Relaxed point defects in Ga3NaMg3Te8 (P-4)

Each is one defect in a periodic cell, named by the atoms that it adds and removes. Nearby atoms may have rearranged, and its site needn't be the most stable one. Unless it was free, the lattice is the bulk crystal's, which may come from another functional.

One Te vacancy (Ga12Mg12Na4Te31, charge +2), relaxed in r2SCAN:
59
Lattice="-12.7147 0 0 0 -12.7147 0 -6.3573 -6.3573 12.4281" pbc="T T T"
Ga -6.414 -12.639 0.029
Te -11.371 -4.567 1.174
Te -11.254 -10.993 1.308
Te -7.861 -8.052 1.286
Te -4.791 -4.65 1.292
Te -1.569 -1.676 1.289
Te -4.923 -10.978 1.441
Te -1.617 -7.965 1.4
Te -7.865 -1.647 1.408
Mg -8.867 -5.488 1.824
Ga -13.23 -9.933 2.556
Mg -3.263 -12.772 2.856
Mg -9.61 -12.723 2.914
Ga -12.794 -3.153 2.898
Ga -6.273 -3.137 2.931
Ga -6.4 -9.435 2.999
Mg -3.259 -6.274 3.007
Te -7.965 -4.618 4.29
Te -11.152 -14.483 4.404
Te -8.308 -10.682 4.403
Te -4.702 -14.479 4.5
Te -14.396 -11.073 4.513
Te -4.777 -8.071 4.532
Te -14.202 -4.698 4.501
Na -6.447 -12.553 5.938
Na -12.491 -6.646 6.015
Na -12.626 -12.729 6.22
Na -6.484 -6.329 6.18
Mg -9.535 -3.21 6.168
Mg -3.245 -9.536 6.345
Mg -15.801 -3.214 6.278
Mg -9.078 -9.889 6.902
Te -8.051 -14.254 7.866
Te -10.995 -4.867 7.912
Te -4.648 -4.789 7.949
Te -14.406 -14.261 8.028
Te -4.707 -11.191 8.049
Te -14.385 -7.936 7.997
Te -11.096 -11.15 8.179
Te -7.914 -7.876 8.247
Mg -12.706 -15.953 9.498
Mg -6.374 -15.885 9.465
Ga -9.536 -12.834 9.517
Ga -15.887 -6.317 9.494
Ga -15.94 -12.772 9.559
Ga -9.577 -6.312 9.599
Mg -12.771 -9.452 9.72
Mg -6.253 -9.59 9.767
Te -14.453 -17.493 11.098
Te -8.061 -17.486 11.116
Te -10.922 -14.415 11.09
Te -17.376 -14.339 11.125
Te -8.107 -11.282 11.097
Te -14.396 -11.293 11.217
Te -17.249 -7.857 11.165
Te -11.032 -7.818 11.203
Ga -6.373 -6.387 12.349
Ga -12.56 -12.845 12.392
Ga -6.372 -12.792 12.355

One Te vacancy (Ga12Mg12Na4Te31, charge -2), relaxed in r2SCAN:
59
Lattice="-12.7147 0 0 0 -12.7147 0 -6.3573 -6.3573 12.4281" pbc="T T T"
Ga -6.408 -0.031 0.002
Ga -0.071 -6.356 0.075
Ga -12.125 -12.793 0.45
Te -4.876 -11.032 1.292
Te -7.937 -7.99 1.29
Te -1.476 -1.733 1.292
Te -7.975 -1.643 1.35
Te -1.402 -8.084 1.442
Te -11.23 -4.628 1.357
Te -4.868 -4.642 1.39
Mg -10.134 -12.499 2.441
Ga -12.113 -9.818 2.709
Mg -3.081 -12.706 2.835
Ga -6.472 -9.581 2.832
Mg -3.186 -6.47 2.861
Mg -9.546 -6.292 2.932
Ga -12.819 -3.207 2.948
Ga -6.396 -3.077 2.922
Te -8.273 -11.004 4.159
Te -14.288 -10.942 4.311
Te -11.18 -14.397 4.382
Te -4.757 -14.361 4.425
Te -4.881 -8.173 4.415
Te -14.393 -4.681 4.485
Te -7.964 -4.535 4.466
Te -11.076 -7.868 4.552
Na -6.574 -12.618 6.015
Mg -3.18 -9.657 6.114
Mg -3.23 -15.877 6.227
Mg -9.591 -15.816 6.239
Na -12.822 -12.663 6.17
Mg -9.526 -9.405 6.168
Na -6.394 -6.348 6.193
Na -12.641 -6.195 6.334
Te -4.67 -11.241 7.903
Te -10.97 -11.11 7.935
Te -14.44 -7.975 7.859
Te -14.416 -14.347 8.033
Te -8.055 -14.286 8.02
Te -4.663 -4.772 8.008
Te -8.019 -7.963 8.062
Te -10.859 -4.732 8.186
Ga -15.921 -12.749 9.514
Ga -9.536 -12.681 9.516
Mg -6.304 -9.613 9.531
Mg -12.705 -9.504 9.472
Ga -15.922 -6.474 9.461
Mg -12.708 -15.91 9.649
Mg -6.387 -15.937 9.636
Ga -9.34 -6.341 9.714
Te -14.426 -11.159 11.043
Te -17.249 -8.081 10.997
Te -14.486 -17.61 11.077
Te -17.416 -14.224 11.134
Te -11.013 -14.189 11.133
Te -8.072 -11.165 11.1
Te -11.025 -7.887 11.114
Te -7.756 -17.683 11.344
Ga -12.736 -12.654 12.419

One Te vacancy (Ga12Mg12Na4Te31, charge +1, atomic moments summing to 0.5 μB), relaxed in r2SCAN:
59
Lattice="-12.7147 0 0 0 -12.7147 0 -6.3573 -6.3573 12.4281" pbc="T T T"
Ga -0.009 -12.677 0.015
Ga -6.413 -12.642 0.022
Te -11.402 -4.565 1.167
Te -7.87 -8.055 1.297
Te -4.798 -4.672 1.287
Te -1.586 -1.67 1.295
Te -11.26 -10.974 1.383
Te -4.925 -10.974 1.426
Te -1.612 -8.079 1.399
Te -7.865 -1.657 1.396
Mg -8.89 -5.48 1.792
Mg -9.631 -12.707 2.87
Mg -3.205 -12.696 2.87
Mg -3.196 -6.327 2.929
Ga -12.804 -3.143 2.905
Ga -6.267 -3.139 2.919
Ga -6.391 -9.436 3.007
Ga -12.773 -9.501 3.052
Te -7.982 -4.613 4.265
Te -11.163 -14.463 4.41
Te -8.254 -10.74 4.414
Te -4.676 -14.473 4.462
Te -14.422 -11.013 4.51
Te -4.779 -8.048 4.525
Te -14.2 -4.717 4.497
Na -12.451 -6.808 5.827
Na -6.407 -12.593 5.977
Na -12.73 -12.715 6.185
Na -6.496 -6.317 6.166
Mg -9.563 -3.22 6.153
Mg -15.95 -9.567 6.327
Mg -15.815 -3.23 6.258
Mg -9.116 -9.887 6.857
Te -11.026 -4.935 7.84
Te -8.067 -14.286 7.871
Te -14.433 -14.286 8.036
Te -14.386 -7.923 7.969
Te -4.661 -4.79 7.952
Te -11.116 -11.177 8.141
Te -4.717 -11.174 8.078
Te -7.926 -7.898 8.222
Mg -12.693 -15.988 9.453
Mg -6.381 -15.897 9.495
Ga -9.546 -12.834 9.508
Ga -15.887 -6.326 9.491
Ga -15.972 -12.79 9.573
Ga -9.574 -6.31 9.572
Mg -12.779 -9.456 9.688
Mg -6.268 -9.579 9.791
Te -14.437 -17.494 11.075
Te -8.082 -17.491 11.117
Te -10.931 -14.432 11.072
Te -8.127 -11.283 11.087
Te -17.416 -14.322 11.157
Te -14.398 -11.306 11.207
Te -17.282 -7.818 11.174
Te -11.037 -7.822 11.178
Ga -12.568 -12.866 12.389
Ga -6.462 -12.818 12.425

One Te vacancy (Ga12Mg12Na4Te31, charge -1, atomic moments summing to 0.6 μB), relaxed in r2SCAN:
59
Lattice="-12.7147 0 0 0 -12.7147 0 -6.3573 -6.3573 12.4281" pbc="T T T"
Ga -0.021 -6.347 0.018
Ga -12.239 -12.55 0.515
Te -4.867 -11.047 1.3
Te -1.51 -8.056 1.311
Te -7.908 -8.007 1.296
Te -7.938 -1.706 1.303
Te -1.444 -1.659 1.301
Te -11.215 -4.651 1.354
Te -4.867 -4.632 1.379
Mg -9.943 -12.663 2.467
Ga -12.539 -9.732 2.701
Mg -3.165 -12.763 2.845
Ga -6.448 -9.59 2.838
Mg -3.202 -6.421 2.865
Mg -9.56 -6.346 2.911
Ga -12.799 -3.197 2.921
Ga -6.413 -3.131 2.943
Te -8.226 -11.048 4.163
Te -14.319 -11.012 4.348
Te -11.146 -14.421 4.362
Te -4.834 -8.177 4.397
Te -11.138 -8.073 4.412
Te -4.799 -14.402 4.459
Te -14.354 -4.678 4.463
Te -7.981 -4.609 4.475
Na -6.504 -12.569 6.086
Mg -9.561 -15.829 6.239
Na -12.749 -12.701 6.183
Mg -3.158 -9.588 6.167
Mg -9.537 -9.498 6.161
Na -6.338 -6.377 6.198
Na -12.61 -6.295 6.25
Mg -3.211 -3.184 6.225
Te -14.427 -7.933 7.923
Te -14.411 -14.343 8.014
Te -8.052 -14.264 8.009
Te -4.636 -11.156 7.971
Te -10.982 -11.11 7.967
Te -8.043 -7.97 8.022
Te -4.655 -4.764 8.016
Te -10.887 -4.759 8.125
Ga -15.891 -12.745 9.513
Ga -9.524 -12.678 9.527
Mg -12.707 -9.504 9.513
Ga -15.908 -6.404 9.511
Mg -12.69 -15.906 9.626
Mg -6.388 -15.916 9.61
Mg -6.291 -9.517 9.591
Ga -9.368 -6.345 9.666
Te -14.457 -17.563 11.114
Te -17.386 -14.244 11.123
Te -11.003 -14.196 11.13
Te -14.428 -11.163 11.064
Te -8.051 -11.151 11.106
Te -17.297 -7.905 11.112
Te -10.999 -7.891 11.118
Te -7.837 -17.614 11.307
Ga -12.726 -12.662 12.417
Ga -12.744 -6.39 12.415

One Na vacancy (Ga12Mg12Na3Te32, charge -1), relaxed in r2SCAN:
59
Lattice="-12.7147 0 0 0 -12.7147 0 -6.3573 -6.3573 12.4281" pbc="T T T"
Ga -12.715 -12.717 0.014
Ga -0.002 -6.362 0
Ga -6.36 -0.001 -0.001
Te -11.187 -11.017 1.334
Te -1.52 -8.075 1.347
Te -7.873 -8.049 1.344
Te -4.849 -4.663 1.339
Te -11.197 -4.637 1.337
Te -1.533 -1.695 1.336
Te -4.812 -11.038 1.353
Te -7.905 -1.676 1.357
Ga -6.354 -9.554 2.916
Mg -3.173 -6.363 2.877
Mg -9.541 -6.345 2.875
Ga -6.358 -3.158 2.917
Mg -9.621 -12.754 2.961
Mg -3.087 -12.671 2.963
Ga -12.746 -9.595 2.968
Ga -12.682 -3.12 2.958
Te -4.743 -14.435 4.432
Te -7.965 -10.994 4.435
Te -11.109 -8.09 4.417
Te -4.716 -8.138 4.442
Te -14.313 -4.622 4.418
Te -7.992 -4.579 4.443
Te -11.322 -14.296 4.59
Te -14.102 -11.137 4.605
Mg -15.806 -15.818 6.238
Mg -9.62 -15.805 6.187
Na -6.36 -12.722 6.219
Mg -15.817 -9.631 6.193
Mg -9.615 -9.607 6.239
Na -12.719 -6.365 6.195
Na -6.358 -6.362 6.204
Te -14.301 -14.101 7.83
Te -11.135 -11.314 7.824
Te -8.095 -14.312 8.006
Te -4.638 -11.12 8.005
Te -14.435 -7.965 7.992
Te -8.127 -7.981 7.988
Te -11.009 -4.75 7.985
Te -4.594 -4.726 7.978
Mg -6.352 -15.885 9.547
Mg -12.758 -15.803 9.463
Ga -15.843 -12.747 9.462
Ga -9.597 -12.675 9.458
Mg -12.672 -9.62 9.465
Ga -15.88 -6.352 9.503
Ga -9.56 -6.353 9.505
Mg -6.364 -9.537 9.553
Te -8.052 -17.558 11.082
Te -14.392 -17.528 11.066
Te -17.352 -14.237 11.089
Te -11.016 -14.241 11.086
Te -14.413 -11.184 11.083
Te -8.076 -11.196 11.081
Te -17.37 -7.871 11.089
Te -11.036 -7.902 11.074
Ga -12.719 -12.717 12.406

One Mg vacancy (Ga12Mg11Na4Te32, charge -2), relaxed in r2SCAN:
59
Lattice="-12.7147 0 0 0 -12.7147 0 -6.3573 -6.3573 12.4281" pbc="T T T"
Ga -12.697 -12.699 0.01
Ga -6.372 -6.373 0.005
Te -11.206 -11.019 1.348
Te -4.817 -11.033 1.308
Te -7.863 -8.048 1.349
Te -1.539 -8.035 1.313
Te -4.84 -4.65 1.33
Te -1.518 -1.703 1.334
Te -11.179 -4.683 1.353
Te -7.894 -1.678 1.357
Mg -3.18 -12.719 2.883
Mg -9.451 -12.613 2.939
Ga -6.372 -9.619 2.933
Ga -12.691 -9.448 2.938
Mg -9.617 -6.464 2.945
Mg -3.174 -6.351 2.884
Ga -12.689 -3.166 2.919
Ga -6.38 -3.193 2.92
Te -11.102 -14.413 4.434
Te -14.317 -10.987 4.414
Te -4.756 -8.079 4.417
Te -7.968 -4.659 4.437
Te -4.788 -14.439 4.453
Te -8.032 -10.81 4.468
Te -11.029 -8.27 4.481
Te -14.275 -4.639 4.456
Na -6.475 -12.624 6.144
Na -12.595 -6.46 6.149
Mg -9.534 -15.891 6.231
Mg -3.178 -9.533 6.205
Mg -15.89 -3.182 6.216
Na -12.631 -12.607 6.262
Na -6.45 -6.47 6.269
Te -10.824 -11.048 7.943
Te -14.435 -14.277 7.977
Te -8.074 -14.305 8.013
Te -4.671 -11.105 7.987
Te -14.408 -7.96 7.994
Te -8.258 -8.021 7.956
Te -11 -4.759 8.008
Te -4.644 -4.793 7.975
Mg -12.717 -15.889 9.549
Mg -6.349 -15.89 9.548
Ga -15.909 -12.684 9.504
Ga -9.624 -12.69 9.489
Mg -12.606 -9.616 9.485
Mg -6.461 -9.449 9.487
Ga -15.882 -6.377 9.508
Ga -9.455 -6.369 9.495
Te -14.419 -17.554 11.098
Te -8.037 -17.526 11.117
Te -11.024 -14.256 11.12
Te -17.359 -14.229 11.101
Te -14.388 -11.177 11.069
Te -8.054 -11.202 11.078
Te -17.394 -7.892 11.077
Te -11.014 -7.869 11.086
Ga -6.373 -12.696 12.417
Ga -12.699 -6.379 12.421

One Mg vacancy (Ga12Mg11Na4Te32, charge -1, atomic moments summing to 0.6 μB), relaxed in r2SCAN:
59
Lattice="-12.7147 0 0 0 -12.7147 0 -6.3573 -6.3573 12.4281" pbc="T T T"
Ga -6.382 -12.713 0.029
Ga -12.694 -6.362 0.024
Te -11.215 -11.039 1.297
Te -4.829 -11.018 1.329
Te -1.526 -8.05 1.335
Te -7.856 -8.027 1.297
Te -4.839 -4.638 1.34
Te -1.517 -1.714 1.34
Te -11.16 -4.676 1.367
Te -7.913 -1.685 1.371
Mg -3.181 -12.727 2.888
Mg -9.494 -12.625 2.914
Ga -6.376 -9.553 2.903
Ga -12.687 -9.511 2.911
Mg -9.573 -6.447 2.918
Mg -3.167 -6.339 2.889
Ga -12.686 -3.167 2.934
Ga -6.382 -3.189 2.936
Te -14.303 -10.999 4.424
Te -8.088 -10.753 4.421
Te -10.967 -8.325 4.432
Te -4.768 -8.065 4.421
Te -11.107 -14.402 4.453
Te -4.797 -14.429 4.465
Te -7.963 -4.667 4.455
Te -14.259 -4.648 4.47
Na -6.509 -12.586 6.112
Na -12.553 -6.494 6.119
Mg -9.534 -15.891 6.235
Mg -3.178 -9.531 6.195
Mg -3.177 -3.185 6.212
Na -12.577 -12.552 6.294
Na -6.514 -6.534 6.292
Te -4.663 -4.816 7.948
Te -14.423 -14.261 7.959
Te -8.062 -14.292 8.005
Te -4.677 -11.11 7.967
Te -10.734 -10.951 8.003
Te -8.352 -8.125 8.012
Te -14.399 -7.949 7.971
Te -11.011 -4.771 8.003
Mg -12.733 -15.888 9.541
Mg -6.335 -15.894 9.537
Ga -15.907 -12.682 9.488
Ga -9.549 -12.691 9.526
Mg -12.631 -9.556 9.518
Mg -6.439 -9.509 9.521
Ga -15.887 -6.379 9.489
Ga -9.529 -6.374 9.53
Te -14.435 -17.556 11.087
Te -8.042 -17.544 11.09
Te -17.347 -14.228 11.092
Te -11.021 -14.241 11.096
Te -14.395 -11.158 11.051
Te -8.031 -11.217 11.133
Te -17.385 -7.912 11.058
Te -11.039 -7.854 11.143
Ga -12.715 -12.693 12.407
Ga -6.354 -6.378 12.409

One Ga vacancy (Ga11Mg12Na4Te32, charge -3), relaxed in r2SCAN:
59
Lattice="-12.7147 0 0 0 -12.7147 0 -6.3573 -6.3573 12.4281" pbc="T T T"
Ga -6.368 -12.702 0.001
Ga -6.346 -6.375 0.003
Ga -12.572 -12.736 0.112
Ga -0.147 -6.369 0.126
Te -4.827 -11.028 1.315
Te -7.89 -8.038 1.323
Te -4.828 -4.678 1.342
Te -11.201 -4.634 1.336
Te -7.884 -1.686 1.34
Te -1.526 -1.724 1.347
Te -11.289 -11.024 1.439
Te -1.434 -8.069 1.468
Mg -9.606 -12.645 2.806
Mg -3.113 -6.44 2.823
Ga -6.359 -9.538 2.899
Ga -12.719 -3.183 2.934
Ga -6.348 -3.174 2.898
Mg -3.099 -12.661 2.964
Mg -9.596 -6.386 2.962
Te -14.407 -10.837 4.321
Te -11.022 -8.194 4.315
Te -4.727 -14.472 4.416
Te -7.897 -11.036 4.426
Te -4.84 -8.037 4.442
Te -7.972 -4.581 4.421
Te -11.149 -14.409 4.47
Te -14.291 -4.664 4.477
Na -12.875 -12.545 6.056
Mg -3.248 -9.66 6.128
Mg -9.483 -9.405 6.112
Na -12.571 -6.525 6.069
Mg -9.57 -15.873 6.222
Na -6.345 -12.781 6.213
Na -6.397 -6.297 6.232
Mg -15.864 -3.194 6.226
Te -10.964 -11.111 7.894
Te -14.482 -7.959 7.906
Te -14.421 -14.27 7.983
Te -8.083 -14.339 8.04
Te -4.68 -11.151 8.03
Te -8.05 -7.941 8.037
Te -11.01 -4.8 7.978
Te -4.642 -4.728 8.038
Mg -12.717 -9.536 9.444
Mg -12.71 -15.891 9.526
Ga -9.553 -12.664 9.494
Ga -15.888 -6.396 9.501
Ga -9.508 -6.336 9.547
Ga -15.932 -12.743 9.551
Mg -6.358 -9.544 9.582
Mg -6.359 -15.892 9.675
Te -14.416 -17.549 11.064
Te -11.005 -14.234 11.069
Te -14.376 -11.195 11.059
Te -8.089 -11.152 11.078
Te -17.331 -7.94 11.076
Te -11.054 -7.888 11.065
Te -8.021 -17.608 11.165
Te -17.4 -14.201 11.179

One Ga vacancy (Ga11Mg12Na4Te32, charge -2, atomic moments summing to 0.6 μB), relaxed in r2SCAN:
59
Lattice="-12.7147 0 0 0 -12.7147 0 -6.3573 -6.3573 12.4281" pbc="T T T"
Ga -6.372 -12.707 0.009
Ga -6.344 -6.373 0.004
Ga -12.645 -12.742 0.104
Ga -0.105 -6.333 0.104
Te -4.833 -11.028 1.316
Te -7.885 -8.039 1.324
Te -4.832 -4.665 1.337
Te -11.184 -4.614 1.333
Te -7.883 -1.703 1.338
Te -1.539 -1.728 1.355
Te -11.269 -11.05 1.466
Te -1.401 -8.032 1.492
Mg -3.144 -6.41 2.837
Mg -9.557 -12.7 2.864
Ga -6.358 -9.538 2.899
Mg -9.58 -6.377 2.938
Ga -12.714 -3.184 2.938
Ga -6.351 -3.179 2.91
Mg -3.129 -12.673 2.95
Te -14.356 -10.848 4.246
Te -11.052 -8.208 4.253
Te -4.727 -14.48 4.426
Te -7.888 -11.036 4.436
Te -4.825 -8.05 4.44
Te -7.981 -4.585 4.43
Te -11.162 -14.407 4.483
Te -14.276 -4.674 4.472
Na -12.886 -12.544 6.071
Mg -3.186 -9.636 6.102
Mg -9.519 -9.438 6.098
Na -12.57 -6.548 6.069
Mg -9.585 -15.882 6.234
Na -6.331 -12.783 6.228
Na -6.391 -6.306 6.225
Mg -15.851 -3.201 6.226
Te -10.98 -11.114 7.905
Te -14.47 -7.955 7.925
Te -14.418 -14.277 7.994
Te -8.094 -14.333 8.031
Te -4.643 -11.127 8.005
Te -8.075 -7.941 8.013
Te -11.034 -4.809 7.99
Te -4.643 -4.732 8.027
Ga -15.92 -12.731 9.539
Ga -9.554 -12.669 9.494
Mg -12.714 -9.536 9.469
Ga -15.9 -6.387 9.498
Ga -9.519 -6.342 9.541
Mg -12.717 -15.888 9.558
Mg -6.362 -15.884 9.638
Mg -6.363 -9.538 9.561
Te -14.448 -17.554 11.096
Te -10.988 -14.234 11.092
Te -14.381 -11.195 11.071
Te -8.087 -11.152 11.076
Te -17.357 -7.91 11.091
Te -11.047 -7.883 11.081
Te -8.031 -17.582 11.155
Te -17.409 -14.193 11.156

One interstitial Te atom (Ga12Mg12Na4Te33, charge -2), relaxed in r2SCAN:
61
Lattice="-12.7147 0 0 0 -12.7147 0 -6.3573 -6.3573 12.4281" pbc="T T T"
Ga -6.359 -12.516 0.072
Ga -12.737 -0.174 0.069
Te -4.652 -10.875 1.208
Te -1.513 -8.171 1.239
Te -4.873 -4.524 1.233
Te -1.733 -1.816 1.195
Te -7.793 -7.893 1.344
Te -11.305 -4.816 1.329
Te -11.226 -11.141 1.372
Te -7.873 -1.548 1.373
Mg -3.179 -6.337 2.621
Mg -3.188 -12.709 2.82
Ga -6.049 -9.253 2.792
Ga -13.025 -3.422 2.773
Ga -12.731 -9.598 2.913
Mg -9.552 -6.35 2.939
Ga -6.374 -3.105 2.907
Mg -9.534 -12.694 3.113
Te -11.517 -14.697 4.143
Te -7.561 -10.678 4.172
Te -4.778 -14.383 4.448
Te -11.065 -8.236 4.443
Te -4.564 -7.863 4.426
Te -14.494 -4.823 4.42
Te -8.039 -4.464 4.442
Te -14.314 -11.046 4.46
Te -9.526 -12.709 5.834
Na -6.496 -6.371 6.129
Mg -9.603 -15.5 6.177
Na -6.585 -12.779 6.237
Na -12.494 -12.659 6.241
Mg -9.507 -9.907 6.191
Mg -3.17 -9.517 6.194
Na -12.629 -6.371 6.152
Mg -3.198 -3.191 6.182
Te -14.411 -14.262 7.916
Te -4.69 -11.154 7.912
Te -8.154 -8.036 7.947
Te -10.957 -4.666 7.924
Te -14.434 -7.905 7.993
Te -4.659 -4.821 7.953
Te -7.977 -14.504 8.416
Te -11.142 -10.914 8.406
Ga -9.548 -6.332 9.443
Mg -12.713 -15.863 9.522
Ga -15.906 -12.705 9.453
Mg -6.376 -9.551 9.524
Ga -15.907 -6.349 9.525
Ga -9.553 -12.703 9.572
Mg -6.181 -16.041 9.749
Mg -12.885 -9.369 9.802
Te -7.967 -17.686 11.09
Te -14.466 -17.456 11.092
Te -17.183 -14.33 11.127
Te -11.117 -14.16 11.134
Te -7.976 -11.258 11.127
Te -14.623 -11.098 11.129
Te -17.345 -7.954 11.099
Te -11.092 -7.698 11.118
Ga -19.008 -12.879 12.341
Ga -12.808 -12.553 12.353

One interstitial Te atom (Ga12Mg12Na4Te33, charge -1, atomic moments summing to 0.6 μB), relaxed in r2SCAN:
61
Lattice="-12.7147 0 0 0 -12.7147 0 -6.3573 -6.3573 12.4281" pbc="T T T"
Ga -6.355 -12.54 0.045
Ga -0.033 -0.141 0.037
Te -1.513 -8.14 1.238
Te -4.865 -4.554 1.233
Te -1.723 -1.788 1.221
Te -11.247 -11.105 1.336
Te -4.687 -10.896 1.251
Te -7.851 -1.596 1.324
Te -7.794 -7.945 1.38
Te -11.302 -4.747 1.357
Mg -3.177 -6.338 2.639
Mg -3.197 -12.705 2.839
Ga -13.08 -3.404 2.801
Mg -9.517 -12.691 2.925
Ga -12.741 -9.578 2.902
Ga -6.027 -9.261 2.853
Mg -9.553 -6.347 2.931
Ga -6.359 -3.127 2.896
Te -11.41 -14.732 4.144
Te -7.645 -10.678 4.209
Te -4.78 -14.397 4.438
Te -14.313 -11.033 4.445
Te -11.1 -8.201 4.432
Te -7.996 -4.507 4.431
Te -4.554 -7.862 4.465
Te -14.496 -4.815 4.454
Te -9.56 -12.755 5.628
Mg -9.526 -15.603 6.194
Na -6.529 -12.771 6.221
Na -12.565 -12.68 6.221
Mg -9.575 -9.832 6.19
Mg -15.853 -9.518 6.224
Na -12.638 -6.375 6.187
Na -6.474 -6.363 6.173
Mg -3.23 -3.19 6.211
Te -14.425 -14.273 7.929
Te -4.68 -11.143 7.926
Te -8.164 -8.03 7.946
Te -10.954 -4.669 7.931
Te -14.424 -7.909 8.027
Te -4.67 -4.806 7.994
Te -11.133 -10.974 8.337
Te -7.971 -14.435 8.354
Ga -9.546 -6.331 9.447
Mg -12.716 -15.866 9.523
Ga -15.907 -12.703 9.465
Mg -6.38 -9.54 9.522
Ga -15.908 -6.346 9.539
Ga -9.552 -12.702 9.59
Mg -6.209 -15.994 9.756
Mg -12.844 -9.402 9.791
Te -8.004 -17.65 11.094
Te -14.46 -17.459 11.099
Te -17.204 -14.293 11.15
Te -11.093 -14.188 11.136
Te -7.995 -11.231 11.132
Te -14.585 -11.131 11.136
Te -17.358 -7.944 11.103
Te -11.059 -7.722 11.121
Ga -19.014 -12.821 12.367
Ga -12.793 -12.606 12.376

One interstitial Na atom (Ga12Mg12Na5Te32, charge +1), relaxed in r2SCAN:
61
Lattice="-12.7147 0 0 0 -12.7147 0 -6.3573 -6.3573 12.4281" pbc="T T T"
Ga -0.069 -6.3 0.045
Na -9.53 -9.561 0.067
Ga -6.261 -0.094 0.05
Te -4.801 -11.013 1.315
Te -1.526 -8.092 1.319
Te -11.191 -4.653 1.333
Te -4.74 -4.608 1.329
Te -1.574 -1.795 1.337
Te -7.846 -1.741 1.343
Te -7.696 -7.863 1.541
Te -11.338 -11.271 1.553
Mg -3.151 -12.728 2.869
Mg -3.157 -6.373 2.882
Ga -12.732 -3.214 2.935
Ga -6.296 -3.189 2.927
Mg -9.47 -12.845 2.987
Ga -6.268 -9.59 2.981
Ga -12.762 -9.524 2.971
Mg -9.546 -6.264 2.959
Te -4.716 -14.445 4.444
Te -7.922 -11.01 4.446
Te -11.07 -8.124 4.413
Te -11.134 -14.52 4.483
Te -14.321 -11.011 4.466
Te -4.702 -8.1 4.464
Te -14.291 -4.682 4.467
Te -7.885 -4.606 4.476
Na -12.697 -12.737 6.223
Na -6.316 -12.743 6.232
Mg -15.868 -9.555 6.241
Mg -9.51 -9.562 6.247
Na -12.669 -6.415 6.219
Na -6.336 -6.399 6.228
Mg -15.872 -3.204 6.227
Mg -9.512 -3.211 6.241
Te -14.429 -14.321 8.028
Te -8.104 -14.283 7.987
Te -11.004 -11.128 8.01
Te -4.627 -11.109 8.002
Te -14.412 -7.99 8.005
Te -8.05 -7.975 8.019
Te -10.94 -4.824 7.992
Te -4.625 -4.782 8.02
Mg -12.604 -15.868 9.494
Mg -6.442 -15.948 9.497
Ga -15.845 -12.664 9.49
Ga -9.531 -12.696 9.526
Ga -15.914 -6.43 9.485
Ga -9.518 -6.405 9.542
Mg -6.34 -9.555 9.586
Mg -12.7 -9.548 9.593
Te -14.196 -17.715 10.932
Te -17.559 -14.102 10.932
Te -8.055 -17.587 11.13
Te -10.972 -14.243 11.122
Te -14.411 -11.193 11.149
Te -8.104 -11.146 11.12
Te -10.935 -7.963 11.138
Te -17.332 -7.921 11.141
Ga -12.609 -12.649 12.414
Ga -6.42 -6.48 12.413

One interstitial Mg atom (Ga12Mg13Na4Te32, charge +2), loosely relaxed in r2SCAN:
61
Lattice="-12.7147 0 0 0 -12.7147 0 -6.3573 -6.3573 12.4281" pbc="T T T"
Ga -0.055 -6.304 0.067
Ga -6.303 -0.052 0.07
Te -4.826 -10.989 1.306
Te -1.53 -8.08 1.307
Te -11.185 -4.632 1.308
Te -4.819 -4.643 1.298
Te -7.888 -1.722 1.313
Te -1.54 -1.713 1.302
Te -11.258 -11.13 1.474
Te -7.81 -7.942 1.479
Mg -3.16 -12.712 2.85
Mg -3.192 -6.36 2.85
Ga -12.731 -3.173 2.896
Ga -6.335 -3.181 2.896
Mg -9.472 -12.817 2.962
Ga -6.305 -9.621 2.986
Ga -12.761 -9.451 2.983
Mg -9.599 -6.256 2.96
Te -11.147 -14.472 4.445
Te -4.75 -14.428 4.394
Te -14.31 -10.985 4.427
Te -4.756 -8.088 4.429
Te -14.316 -4.642 4.393
Te -7.919 -4.601 4.441
Te -7.964 -10.999 4.456
Te -11.106 -8.073 4.457
Na -12.698 -12.695 6.205
Na -6.334 -12.741 6.207
Mg -15.89 -9.539 6.212
Na -6.38 -6.387 6.207
Na -12.743 -6.341 6.208
Mg -9.534 -3.182 6.215
Mg -3.177 -3.181 6.167
Mg -9.534 -9.537 6.269
Te -14.43 -14.313 7.975
Te -8.117 -14.269 7.981
Te -11.014 -11.116 8.028
Te -4.64 -11.116 7.989
Te -14.439 -7.957 7.996
Te -8.068 -7.954 8.035
Te -10.966 -4.799 7.976
Te -4.65 -4.754 7.969
Ga -15.822 -12.659 9.437
Ga -15.974 -6.406 9.437
Mg -6.463 -15.951 9.461
Mg -12.608 -15.827 9.462
Ga -9.54 -12.691 9.529
Ga -9.541 -6.372 9.53
Mg -12.716 -9.521 9.58
Mg -6.351 -9.548 9.577
Te -14.287 -17.622 10.946
Te -17.498 -14.163 10.95
Te -8.076 -17.539 11.115
Te -10.991 -14.246 11.122
Te -14.443 -11.186 11.116
Te -8.076 -11.169 11.12
Te -17.341 -7.885 11.12
Te -10.992 -7.901 11.128
Mg -15.89 -15.893 12.42
Ga -12.672 -12.667 12.361
Ga -6.402 -6.408 12.359
